Relaxed surfaces of RuNbO4 (I41md)

Miller indices refer to the conventional cell with roughly a = 6.9 Å, c = 5.9 Å. A slab's termination, or an adsorbate's site, needn't be the most stable one. Unless it was free, the lattice is the bulk crystal's, which may come from another functional.

A (321) slab (12 Nb, 48 O and 12 Ru atoms, net moment 8 μB), relaxed in r2SCAN with the first 28 atoms held:
72
Lattice="5.6137 0 0 1.9052 13.3259 0 0 0 25.9884" pbc="T T F"
O 1.612 3.863 10.974
O 5.776 10.298 11.062
Nb 1.588 5.912 11.217
O 2.915 1.374 11.43
O 1.377 7.794 11.584
Nb 1.789 11.416 11.665
O 5.73 1.434 11.852
O 4.183 7.923 11.919
Ru 5.615 3.465 12.162
O 5.575 5.49 12.414
O 3.325 12.311 12.413
Ru 5.816 8.969 12.61
O 6.124 12.551 12.766
O 2.768 5.66 12.855
Nb 4.195 1.274 13.009
O 1.813 10.062 13.222
O 3.983 3.156 13.376
Nb 4.395 6.778 13.457
O 4.628 10.122 13.644
O 1.176 3.286 13.711
Ru 4.513 12.153 13.954
O 2.568 0.852 14.206
O 5.931 7.674 14.205
Ru 2.809 4.331 14.402
O 5.375 1.022 14.647
O 3.116 7.913 14.559
Nb 3.092 9.962 14.801
O 4.419 5.424 15.014
O 5.237 0.183 7.048
O 4.911 6.216 7.219
O 5.305 3.499 7.64
Nb 5.544 1.733 8.024
O 5.546 10.862 7.992
O 2.678 3.824 8.249
Nb 5.717 7.272 8.43
O 1.797 7.976 8.487
Ru 5.927 12.76 8.598
Ru 4.34 4.804 8.889
O 3.98 1.421 8.985
O 4.454 8.561 9.081
O 1.331 1.565 9.292
Nb 4.653 10.507 9.575
O 5.922 5.857 9.673
O 4.282 12.389 9.689
Nb 2.82 2.903 9.855
O 3.155 5.994 9.991
O 7.141 12.561 10.075
Ru 2.894 7.999 10.282
O 4.449 3.614 10.545
O 2.851 10.122 10.457
Ru 1.292 0.25 10.84
O 2.797 11.843 15.145
Nb 1.46 1.998 15.298
O 1.66 5.446 15.594
O 5.587 11.953 15.638
Ru 1.563 7.467 15.828
O 2.94 3.104 16.037
O 1.482 9.474 16.046
Ru 7.19 13.101 16.23
O 5.876 3.317 16.307
O 4.167 9.756 16.421
Nb 5.557 5.257 16.504
O 1.313 0.798 16.693
O 5.622 7.161 17.12
Nb 6.033 10.671 17.078
O 4.293 0.981 17.198
Ru 4.283 2.829 17.333
O 2.756 7.369 17.275
Ru 4.257 8.321 17.741
O 7.237 11.823 17.824
O 4.754 4.599 18.091
O 5.394 9.705 18.567

A (101) slab (6 Nb, 24 O and 6 Ru atoms, net moment 6 μB), relaxed in r2SCAN with the first 12 atoms held:
36
Lattice="5.6137 0 0 -1.5038 5.4085 0 0 0 27.1894" pbc="T T F"
O 0.092 4.196 11.806
O 0.529 1.412 12.082
Ru 1.703 2.972 12.072
O 2.891 4.521 12.082
O 3.335 1.731 12.247
Nb -1.187 5.168 13.054
O 1.588 3.059 14.125
O 1.944 0.236 14.231
Nb 3.124 1.892 14.158
O 4.403 3.473 14.231
O 4.75 0.656 14.448
Ru 0.4 3.962 15.384
O 4.165 1.101 7.337
O 1.294 1.478 7.737
O 3.032 3.766 7.737
Ru 5.59 0.018 7.784
O 0.026 4.246 7.913
Nb 2.899 2.063 8.435
Nb 0.283 4.051 9.723
O -1.409 5.337 9.708
O 2.936 0.348 9.789
O 4.561 2.487 9.789
O 1.779 2.914 10.06
Ru 4.512 0.837 10.934
O 3.079 1.926 16.28
Ru 4.69 0.702 16.503
O 0.296 2.264 16.543
O 2.008 4.517 16.543
O -0.802 4.875 16.677
Nb 1.821 2.882 17.529
O 4.495 0.85 18.492
Nb -0.914 4.961 18.548
O 0.531 3.862 18.838
O 1.408 1.218 19.143
O 3.313 3.726 19.143
Ru 3.221 1.818 19.31
